Relaxed structures: Al0.5625Ga0.4375As0.5Sb0.5/InP on InP(001)

Each layer is strained to the substrate's lattice, and an alloy is one quasirandom cell.

A superlattice of the two layers (Al14As12Ga10In24P24Sb12), relaxed in r2SCAN:
96
Lattice="8.3226 0 0 0 8.3226 0 0 0 35.3776" pbc="T T T"
Al 0.089 4.183 0.72
Ga 4.102 4.157 0.713
Ga 4.158 0 0.76
Al 0.01 8.303 0.784
As 2.099 4.187 2.144
As 2.097 8.305 2.145
As 6.229 8.299 2.145
Sb 6.237 4.171 2.219
Al 2.095 2.084 3.461
Ga 6.233 1.948 3.61
Al 2.165 6.249 3.551
Al 6.134 6.374 3.682
Sb 0.045 2.028 5.112
Sb 4.123 2.053 5.129
Sb 0.029 6.285 5.118
As 4.109 6.292 5.083
Ga 4.16 4.284 6.529
Al 8.32 4.154 6.639
Al 4.046 8.203 6.644
Al 0.134 8.316 6.776
Sb 2.123 4.185 8.169
Sb 6.197 4.196 8.179
As 2.134 8.272 8.19
Sb 6.21 8.291 8.175
Ga 2.189 1.971 9.597
Ga 6.119 2.077 9.706
Al 2.095 6.343 9.714
Ga 6.237 6.25 9.801
As 4.117 2.045 11.124
Sb 0.029 2.057 11.115
As 0.038 6.287 11.121
As 4.135 6.272 11.125
Ga 4.064 4.162 12.445
Al 0.129 4.287 12.533
Ga 4.156 8.315 12.546
Al 0.003 8.215 12.646
Sb 6.216 4.188 13.943
As 2.124 4.209 13.97
As 2.112 8.284 13.973
As 6.207 8.274 13.968
Al 2.085 2.082 15.267
Ga 6.244 1.979 15.363
Al 2.201 6.252 15.415
Al 6.096 6.335 15.493
Sb 0.024 2.06 16.888
Sb 4.143 2.066 16.881
Sb 0.006 6.258 16.882
As 4.129 6.266 16.938
In 4.163 4.228 18.597
In 4.135 8.265 18.635
In 8.313 4.168 18.671
In 0.019 8.313 18.708
P 2.096 4.176 20.11
P 6.218 4.179 20.116
P 6.22 8.309 20.118
P 2.097 8.309 20.161
In 2.097 2.094 21.594
In 6.218 2.082 21.582
In 2.08 6.229 21.624
In 6.237 6.244 21.614
P 8.316 2.085 23.046
P 4.161 2.084 23.084
P 4.162 6.239 23.091
P 8.317 6.239 23.084
In 8.321 0.01 24.541
In 8.319 4.152 24.545
In 4.159 0.002 24.555
In 4.161 4.16 24.56
P 2.075 0.003 26.024
P 6.243 0.003 26.022
P 2.075 4.159 26.024
P 6.243 4.159 26.023
In 2.079 2.081 27.501
In 6.242 2.083 27.496
In 2.079 6.242 27.498
In 6.242 6.241 27.493
P 4.164 2.085 28.969
P 8.319 2.084 28.969
P 4.164 6.239 28.973
P 8.319 6.238 28.968
In 4.174 0.004 30.439
In 8.312 0 30.433
In 0 4.161 30.447
In 4.162 4.158 30.454
P 2.078 0.003 31.884
P 6.247 0.005 31.927
P 2.077 4.156 31.925
P 6.247 4.156 31.93
In 2.07 2.057 33.38
In 6.255 2.081 33.415
In 6.243 6.242 33.394
In 2.086 6.263 33.364
P 0.019 2.066 34.916
P 4.147 2.067 34.862
P 0.018 6.258 34.874
P 4.15 6.252 34.86
